Relaxed surfaces of RhSn3 (Cmce)

Miller indices refer to the conventional cell with roughly a = 17.5 Å, b = 6.4 Å, c = 6.4 Å. A slab's termination, or an adsorbate's site, needn't be the most stable one. Unless it was free, the lattice is the bulk crystal's, which may come from another functional.

A (100) slab (4 Rh and 12 Sn atoms), relaxed in RPBE:
16
Lattice="6.48 0 0 0 6.4862 0 0 0 20.2227" pbc="T T F"
Sn 1.979 1.262 7.105
Sn 5.219 1.981 7.105
Sn 1.261 4.505 7.105
Sn 4.501 5.224 7.105
Rh 0 0 8.685
Rh 3.24 3.243 8.685
Sn 4.277 1.038 10.111
Sn 1.037 2.205 10.111
Sn 5.443 4.281 10.111
Sn 2.203 5.448 10.111
Rh 0 0 11.537
Rh 3.24 3.243 11.537
Sn 1.979 1.262 13.118
Sn 5.219 1.981 13.118
Sn 1.261 4.505 13.118
Sn 4.501 5.224 13.118

A (100) slab with H added as an adsorbate (1 H, 4 Rh and 12 Sn atoms), relaxed in RPBE with the first 10 atoms held:
17
Lattice="6.48 0 0 0 6.4862 0 0 0 20.2227" pbc="T T F"
Sn 1.979 1.262 5.855
Sn 5.219 1.981 5.855
Sn 1.261 4.505 5.855
Sn 4.501 5.224 5.855
Rh 0 0 7.435
Rh 3.24 3.243 7.435
Sn 4.277 1.038 8.861
Sn 1.037 2.205 8.861
Sn 5.443 4.281 8.861
Sn 2.203 5.448 8.861
Rh 0.017 0.054 10.32
Rh 3.186 3.227 10.321
Sn 5.243 2.048 11.828
Sn 1.194 4.484 11.829
Sn 4.41 5.316 11.759
Sn 2.128 1.113 11.851
H 1.609 1.631 13.464

A (100) slab with H added as an adsorbate (1 H, 4 Rh and 12 Sn atoms), relaxed in RPBE with the first 10 atoms held:
17
Lattice="6.48 0 0 0 6.4862 0 0 0 20.2227" pbc="T T F"
Sn 1.979 1.262 5.855
Sn 5.219 1.981 5.855
Sn 1.261 4.505 5.855
Sn 4.501 5.224 5.855
Rh 0 0 7.435
Rh 3.24 3.243 7.435
Sn 4.277 1.038 8.861
Sn 1.037 2.205 8.861
Sn 5.443 4.281 8.861
Sn 2.203 5.448 8.861
Rh 3.24 3.243 10.236
Rh 0 0 10.327
Sn 2.155 1.202 11.838
Sn 5.283 2.157 11.837
Sn 1.202 4.331 11.84
Sn 4.327 5.284 11.841
H 6.477 0.002 11.924
